Relaxed structures: I4/mmm PbF4(001) on P21/c Ag2SiS3(001)

5 cells of PbF4(001) on 2 of Ag2SiS3(001), with [2-10] along [110]; the film is strained by −2.3% and −2.7% in the plane and +0.3% along its normal. The learned potential PET-MAD placed the film on the substrate, for up to three pairs of terminations. DFT then relaxed up to 6 Å on each side of the interface, with the rest of the substrate held and the rest of the film rigid, and the same atoms of each slab alone.

The interface (32 Ag, 100 F, 25 Pb, 48 S and 16 Si atoms), relaxed in r2SCAN+rVV10:
221
Lattice="6.5875 6.6115 0 -6.5875 6.6115 0 0 0 56" pbc="T T F"
Ag -2.285 3.221 6.751
Ag -2.285 9.833 6.751
S -0.425 1.69 6.912
S -4.018 4.848 6.886
S 2.569 4.848 6.886
S -0.425 8.301 6.912
Ag 0.416 3.919 7.753
Ag 0.416 10.531 7.753
S -3.489 7.799 8.543
S 3.099 7.799 8.543
Si -3.353 5.642 8.705
Si 3.235 5.642 8.705
Si -1.311 7.685 8.71
Si 5.276 7.685 8.71
S -1.199 5.536 8.979
S 5.388 5.536 8.979
Ag 1.721 2.577 10.127
Ag 1.721 9.189 10.127
S -0.692 2.011 10.481
S -4.321 4.996 10.46
S 2.267 4.996 10.46
S -0.692 8.623 10.481
Ag -2.392 3.529 11.618
Ag -5.782 6.835 11.649
Ag 0.806 6.835 11.649
Ag -2.392 10.14 11.618
S -3.848 8.288 12.746
S 2.739 8.288 12.746
S -0.908 5.317 12.798
S -0.908 11.929 12.798
Ag -3.317 5.88 13.278
Ag 3.27 5.88 13.278
S -0.403 2.176 14.238
S -0.403 8.787 14.238
Si 1.756 2.28 14.497
Si -0.293 4.332 14.535
Si 1.756 8.891 14.497
Si -0.293 10.943 14.535
S 1.866 4.436 14.794
S 1.866 11.047 14.794
Ag -1.807 7.343 15.755
Ag 4.781 7.343 15.755
S -4.216 7.906 16.235
S 2.371 7.906 16.235
S -1.276 4.935 16.286
S -1.276 11.547 16.286
Ag -2.732 3.083 17.414
Ag -5.93 6.388 17.383
Ag 0.658 6.388 17.383
Ag -2.732 9.694 17.414
S -0.799 1.629 18.51
S -0.798 8.241 18.51
S -4.446 4.6 18.562
S 2.142 4.6 18.562
Ag -0.268 4.037 19.042
Ag -0.268 10.649 19.042
S -3.94 7.742 20.002
S 2.647 7.742 20.002
Si -3.831 5.585 20.299
Si 2.757 5.585 20.299
Si -1.782 7.638 20.262
Si 4.806 7.638 20.262
S -1.672 5.482 20.558
S 4.916 5.482 20.558
Ag 1.243 2.574 21.519
Ag 1.243 9.186 21.519
S -1.167 2.011 21.999
S -1.167 8.623 21.999
S -4.814 4.982 22.051
S 1.774 4.982 22.051
Ag -2.88 3.529 23.147
Ag -2.88 10.14 23.147
Ag -6.27 6.835 23.178
Ag 0.318 6.835 23.178
S -4.253 8.151 24.184
S -1.392 5.327 24.263
S 2.28 8.193 24.338
S 5.048 5.406 24.354
Ag -3.686 5.869 25.016
S -0.744 2.207 25.754
S 1.597 4.465 25.789
Si 1.438 2.314 25.925
Si -0.538 4.381 25.922
Ag 3.554 6.69 25.907
S -0.863 8.871 25.953
Si 1.282 8.961 26.062
Si -0.769 11.028 26.083
S 1.383 11.108 26.399
S 4.727 5.373 27.607
S 2.227 7.897 27.613
Ag -2.715 6.738 27.662
S -1.251 4.848 27.834
S -4.557 8.231 27.802
Ag -1.671 2.135 28.182
Ag -6.314 6.574 28.36
Ag 0.413 6.518 28.626
F -1.61 7.264 29.729
F 2.309 5.905 29.844
F -0.191 11.379 29.783
F -2.799 3.026 29.879
F -0.05 1.653 30.047
F -3.742 8.041 31.237
F -2.517 5.275 31.324
F 1.79 3.805 31.376
F 0.309 6.642 31.417
F -0.985 9.213 31.37
F 1.629 10.367 31.357
F 4.37 5.386 31.475
F 3.24 7.773 31.614
F -5.8 6.403 31.712
Pb -1.831 7.237 31.845
Pb 0.821 1.92 31.942
Pb -2.995 3.221 31.932
F -0.817 3.284 31.885
Pb 2.234 5.824 31.918
Pb -0.333 11.151 31.85
F -0.824 1.096 33.444
F 0.579 5.035 33.486
F -3.433 6.447 33.481
F 1.819 8.924 33.501
F -2.168 10.272 33.503
F 1.663 2.277 33.74
F -0.991 7.569 33.663
F 0.3 11.39 33.744
F -2.49 3.726 33.815
F 2.988 6.162 33.757
F -0.263 2.991 35.547
F -4.216 4.314 35.547
F 5.007 5.636 35.547
F 1.054 6.958 35.547
F -2.898 8.28 35.547
Pb -0.934 1.011 35.551
F 2.359 4.312 35.553
Pb 0.384 4.978 35.551
F -1.594 5.634 35.553
Pb -3.569 6.301 35.551
F -5.546 6.957 35.553
F 3.677 8.279 35.553
Pb 1.701 8.945 35.551
F -0.276 9.601 35.553
Pb -2.251 10.268 35.551
F 1.704 2.333 37.417
F -2.248 3.655 37.417
F 3.022 6.3 37.417
F -0.931 7.622 37.417
F 0.387 11.589 37.417
F -0.93 1.009 37.54
F 0.388 4.976 37.54
F -3.565 6.298 37.54
F 1.705 8.943 37.54
F -2.247 10.265 37.54
Pb 1.701 2.334 39.407
F -0.276 2.99 39.408
Pb -2.251 3.656 39.407
F -4.229 4.312 39.408
F 2.372 4.314 39.403
F -1.581 5.636 39.403
F 4.994 5.634 39.408
Pb 3.019 6.301 39.407
F -5.533 6.958 39.403
F 1.042 6.957 39.408
Pb -0.934 7.623 39.407
F -2.911 8.279 39.408
F 3.689 8.28 39.403
F -0.263 9.603 39.403
Pb 0.384 11.59 39.407
F -0.931 1.01 41.273
F 0.387 4.977 41.273
F -3.566 6.3 41.273
F 1.704 8.944 41.273
F -2.248 10.267 41.273
F 1.705 2.331 41.396
F -2.247 3.654 41.396
F 3.023 6.298 41.396
F -0.93 7.621 41.396
F 0.388 11.588 41.396
Pb -0.934 1.011 43.263
F -0.263 2.991 43.259
F -4.216 4.314 43.259
F 2.359 4.312 43.264
Pb 0.384 4.978 43.263
F -1.594 5.634 43.264
F 5.007 5.636 43.259
Pb -3.569 6.301 43.263
F -5.546 6.957 43.264
F 1.054 6.958 43.259
F -2.898 8.28 43.259
F 3.677 8.279 43.264
Pb 1.701 8.945 43.263
F -0.276 9.601 43.264
Pb -2.251 10.268 43.263
F -0.927 1.01 45.245
F 0.39 4.977 45.245
F -3.562 6.3 45.245
F 1.708 8.944 45.245
F -2.245 10.267 45.245
F 1.707 2.336 45.259
F -2.245 3.659 45.259
F 3.025 6.303 45.259
F -0.928 7.625 45.259
F 0.39 11.592 45.259
Pb 1.706 2.338 47.235
Pb -2.246 3.66 47.235
Pb 3.024 6.305 47.235
Pb -0.929 7.627 47.235
Pb 0.389 11.594 47.235
F -0.274 2.987 47.296
F -4.226 4.309 47.296
F 2.371 4.319 47.297
F -1.582 5.641 47.297
F 4.996 5.631 47.296
F -5.535 6.964 47.297
F 1.044 6.954 47.296
F -2.909 8.276 47.296
F 3.688 8.286 47.297
F -0.264 9.608 47.297
F 1.701 2.34 49.196
F -2.252 3.662 49.196
F 3.018 6.306 49.196
F -0.934 7.629 49.196
F 0.383 11.596 49.196

The strained slab of I4/mmm PbF4(001) alone (100 F and 25 Pb atoms), relaxed in r2SCAN+rVV10:
125
Lattice="6.5875 6.6115 0 -6.5875 6.6115 0 0 0 33.6" pbc="T T F"
F -2.214 3.627 7.049
F 0.67 11.696 7.049
F 1.443 2.146 7.066
F 2.851 6.487 7.061
F -0.732 7.295 7.072
F 5.018 5.492 8.747
F -2.896 8.326 8.745
F 2.497 4.265 8.8
F -0.387 9.567 8.761
F 4.158 8.114 8.948
Pb 1.685 2.316 9.002
F -0.128 3.415 9.004
Pb -2.231 3.607 9.007
F -2.018 5.711 9.003
Pb 3.073 6.288 8.996
Pb -0.944 7.542 9.002
F 2.254 10.406 8.956
Pb 0.44 11.507 8.984
F -5.537 6.915 9.169
F 1.078 6.958 9.206
F -0.85 1.009 11.012
F 1.774 2.389 10.975
F -2.243 3.607 10.988
F 0.396 5.024 11.013
F 3.162 6.233 10.97
F -3.61 6.274 11.013
F -1.029 7.644 10.974
F 1.726 8.875 11.015
F -2.233 10.255 11.008
F 0.361 11.446 10.957
Pb -0.915 1.003 12.988
F -0.244 2.983 12.985
F -4.197 4.306 12.985
F 2.378 4.304 12.99
Pb 0.403 4.97 12.988
F -1.574 5.626 12.99
F 5.026 5.628 12.985
Pb -3.55 6.293 12.988
F -5.527 6.949 12.99
F 1.073 6.95 12.985
F -2.879 8.272 12.985
F 3.696 8.271 12.99
Pb 1.72 8.937 12.988
F -0.257 9.593 12.99
Pb -2.232 10.259 12.988
F 1.723 2.325 14.854
F -2.229 3.647 14.854
F 3.041 6.292 14.854
F -0.912 7.614 14.854
F 0.406 11.581 14.854
F -0.91 1.001 14.977
F 0.407 4.968 14.977
F -3.546 6.29 14.977
F 1.725 8.935 14.977
F -2.228 10.257 14.977
Pb 1.72 2.326 16.844
F -0.257 2.982 16.846
Pb -2.232 3.648 16.844
F -4.209 4.304 16.846
F 2.391 4.306 16.84
F -1.562 5.628 16.84
F 5.013 5.626 16.846
Pb 3.038 6.293 16.844
F 1.061 6.949 16.846
F -5.514 6.95 16.84
Pb -0.915 7.615 16.844
F -2.892 8.271 16.846
F 3.708 8.272 16.84
F -0.244 9.595 16.84
Pb 0.403 11.582 16.844
F -0.912 1.002 18.71
F 0.406 4.969 18.71
F -3.547 6.292 18.71
F 1.723 8.936 18.71
F -2.229 10.258 18.71
F 1.724 2.323 18.833
F -2.228 3.646 18.833
F 3.042 6.29 18.833
F -0.91 7.613 18.833
F 0.407 11.58 18.833
Pb -0.915 1.003 20.7
F -0.244 2.983 20.696
F -4.197 4.306 20.696
F 2.378 4.304 20.701
Pb 0.403 4.97 20.7
F -1.574 5.626 20.701
F 5.026 5.628 20.696
Pb -3.55 6.293 20.7
F -5.527 6.949 20.701
F 1.073 6.95 20.696
F -2.879 8.272 20.696
F 3.696 8.271 20.701
Pb 1.72 8.937 20.7
F -0.257 9.593 20.701
Pb -2.232 10.259 20.7
F -0.908 1.002 22.682
F 1.726 2.328 22.696
F -2.226 3.651 22.696
F 0.41 4.969 22.682
F -3.543 6.292 22.682
F 3.044 6.295 22.696
F -0.909 7.617 22.696
F 1.727 8.936 22.682
F -2.225 10.259 22.682
F 0.409 11.584 22.696
Pb 1.726 2.33 24.672
F -0.255 2.979 24.733
Pb -2.227 3.652 24.672
F -4.207 4.301 24.733
F 2.39 4.311 24.735
F -1.563 5.633 24.735
F 5.015 5.623 24.733
Pb 3.043 6.297 24.672
F 1.063 6.946 24.733
F -5.515 6.956 24.735
Pb -0.909 7.619 24.672
F -2.89 8.268 24.733
F 3.707 8.278 24.735
F -0.245 9.6 24.735
Pb 0.408 11.586 24.672
F 1.72 2.332 26.633
F -2.232 3.654 26.633
F 3.038 6.298 26.633
F -0.915 7.621 26.633
F 0.403 11.588 26.633

The interface (32 Ag, 100 F, 25 Pb, 48 S and 16 Si atoms), relaxed in r2SCAN+rVV10:
221
Lattice="6.5875 6.6115 0 -6.5875 6.6115 0 0 0 56" pbc="T T F"
S -0.57 1.668 6.841
Ag -5.535 6.537 6.765
Ag 1.052 6.537 6.765
S -0.57 8.28 6.841
S -4.018 4.672 6.985
S 2.569 4.672 6.985
Ag 0.326 3.821 7.772
Ag 0.326 10.433 7.772
S -3.502 7.777 8.547
S 3.085 7.777 8.547
Si -1.341 7.645 8.681
Si 5.247 7.645 8.681
Si -3.387 5.605 8.752
Si 3.2 5.605 8.752
S -1.24 5.491 8.994
S 5.347 5.491 8.994
Ag 1.731 2.574 10.137
Ag 1.731 9.185 10.137
S -0.695 2.005 10.431
S -0.695 8.616 10.431
S -4.335 4.991 10.525
S 2.252 4.991 10.525
Ag -2.392 3.529 11.624
Ag -2.392 10.14 11.624
Ag -5.782 6.835 11.655
Ag 0.806 6.835 11.655
S -0.908 5.317 12.803
S -3.848 8.288 12.751
S 2.739 8.288 12.751
S -0.908 11.929 12.803
Ag -3.317 5.88 13.283
Ag 3.27 5.88 13.283
S -0.403 2.176 14.243
S -0.403 8.787 14.243
Si 1.756 2.28 14.502
Si -0.293 4.332 14.54
Si 1.756 8.891 14.502
Si -0.293 10.943 14.54
S 1.866 4.436 14.799
S 1.866 11.047 14.799
Ag -1.807 7.343 15.76
Ag 4.781 7.343 15.76
S -4.216 7.906 16.24
S 2.371 7.906 16.24
S -1.276 4.935 16.291
S -1.276 11.547 16.291
Ag -2.732 3.083 17.419
Ag -5.93 6.388 17.388
Ag 0.658 6.388 17.388
Ag -2.732 9.694 17.419
S -0.799 1.629 18.515
S -0.798 8.241 18.515
S -4.446 4.6 18.567
S 2.142 4.6 18.567
Ag -0.268 4.037 19.047
Ag -0.268 10.649 19.047
S -3.94 7.742 20.007
S 2.647 7.742 20.007
Si -3.831 5.585 20.304
Si 2.757 5.585 20.304
Si -1.782 7.638 20.267
Si 4.806 7.638 20.267
S -1.672 5.482 20.564
S 4.916 5.482 20.564
Ag 1.243 2.574 21.524
Ag 1.243 9.186 21.524
S -1.167 2.011 22.004
S -1.167 8.623 22.004
S -4.814 4.982 22.056
S 1.774 4.982 22.056
Ag -2.88 3.529 23.152
Ag -6.27 6.835 23.183
Ag 0.318 6.835 23.183
Ag -2.88 10.14 23.152
S -1.502 5.382 24.207
S 5.062 5.415 24.331
S 2.319 8.18 24.313
S -4.395 8.358 24.254
Ag -3.714 6.121 25.108
S -0.807 8.885 25.828
S -0.908 2.352 25.869
Ag 3.585 6.684 25.894
Si 1.271 2.553 25.975
Si -0.828 4.54 26.016
S 1.332 4.693 26.012
Si 1.358 8.981 26.044
Si -0.745 11.04 26.046
S 1.398 11.131 26.368
Ag -2.336 7.58 27.395
S 4.764 5.322 27.602
S 2.256 7.873 27.579
S -1.785 5.205 27.725
S -4.727 8.26 27.764
Ag -0.839 1.633 28.287
Ag -3.203 3.343 28.592
Ag 3.292 3.531 28.594
F -2.313 8.163 29.732
F 2.871 5.452 29.816
F 1.447 9.412 29.804
F -0.236 0.287 29.926
F -1.049 3.336 29.894
F -1.786 5.917 31.224
F 0.804 4.793 31.326
F -4.38 7.097 31.291
F -3.098 3.334 31.396
F -3.189 9.96 31.373
F 0.995 11.383 31.431
F 2.542 7.474 31.488
F -0.347 8.318 31.495
F 4.931 5.58 31.67
Pb -2.505 7.947 31.824
F 0.144 2.184 31.879
Pb -1.132 4.005 31.897
Pb 2.764 5.404 31.896
Pb 1.435 9.352 31.894
Pb -6.448 6.692 31.953
F 5.033 7.544 33.442
F -0.222 10.145 33.449
F -2.855 4.892 33.47
F 1.161 6.295 33.456
F -4.111 8.746 33.476
F -1.727 7.517 33.647
F 3.417 4.886 33.735
F 2.227 9.026 33.719
F -0.405 3.859 33.777
F -5.672 6.287 33.765
F 0.337 1.642 35.536
F -2.311 2.966 35.53
F 1.642 4.288 35.53
Pb -2.958 4.953 35.534
F -0.981 5.609 35.536
Pb 0.995 6.275 35.534
F -3.628 6.933 35.53
F 2.972 6.931 35.536
Pb 4.947 7.598 35.534
F 0.324 8.255 35.53
Pb -4.275 8.92 35.534
F -2.298 9.576 35.536
Pb -0.323 10.242 35.534
F 1.654 10.898 35.536
F -0.993 12.222 35.53
F -0.326 3.63 37.4
F 3.627 4.952 37.4
F -5.596 6.274 37.4
F -1.643 7.596 37.4
F 2.309 8.919 37.4
F -2.962 4.951 37.523
F 0.991 6.273 37.523
F 4.943 7.595 37.523
F -4.279 8.918 37.523
F -0.327 10.24 37.523
F 0.324 1.644 39.386
F -2.298 2.964 39.391
Pb -0.323 3.631 39.39
F 1.654 4.287 39.391
Pb 3.63 4.953 39.39
F -0.993 5.61 39.386
Pb -5.593 6.275 39.39
F -3.616 6.931 39.391
F 2.959 6.933 39.386
Pb -1.64 7.598 39.39
F 0.337 8.254 39.391
Pb 2.312 8.92 39.39
F -2.311 9.577 39.386
F 1.642 10.9 39.386
F -0.981 12.221 39.391
F -2.961 4.952 41.256
F 0.992 6.274 41.256
F 4.944 7.597 41.256
F -4.278 8.919 41.256
F -0.326 10.241 41.256
F -0.327 3.628 41.379
F 3.626 4.951 41.379
F -5.597 6.273 41.379
F -1.645 7.595 41.379
F 2.308 8.918 41.379
F 0.337 1.642 43.247
F -2.311 2.966 43.242
F 1.642 4.288 43.242
Pb -2.958 4.953 43.246
F -0.981 5.609 43.247
Pb 0.995 6.275 43.246
F -3.628 6.933 43.242
F 2.972 6.931 43.247
Pb 4.947 7.598 43.246
F 0.324 8.255 43.242
Pb -4.275 8.92 43.246
F -2.298 9.576 43.247
Pb -0.323 10.242 43.246
F 1.654 10.898 43.247
F -0.993 12.222 43.242
F -0.329 3.633 45.242
F -2.965 4.952 45.228
F 3.624 4.956 45.242
F -5.599 6.278 45.242
F 0.988 6.274 45.228
F -1.646 7.6 45.242
F 4.941 7.597 45.228
F -4.282 8.919 45.228
F 2.306 8.922 45.242
F -0.329 10.241 45.228
Pb -0.328 3.635 47.218
Pb 3.624 4.958 47.218
Pb -5.598 6.28 47.218
Pb -1.645 7.602 47.218
Pb 2.307 8.924 47.218
F 0.325 1.649 47.28
F -2.3 2.962 47.279
F 1.652 4.284 47.279
F -0.992 5.616 47.28
F -3.618 6.928 47.279
F 2.96 6.938 47.28
F 0.335 8.251 47.279
F -2.31 9.583 47.28
F 1.643 10.905 47.28
F -0.983 12.218 47.279
F -0.322 3.636 49.179
F 3.63 4.959 49.179
F -5.593 6.281 49.179
F -1.64 7.604 49.179
F 2.312 8.926 49.179
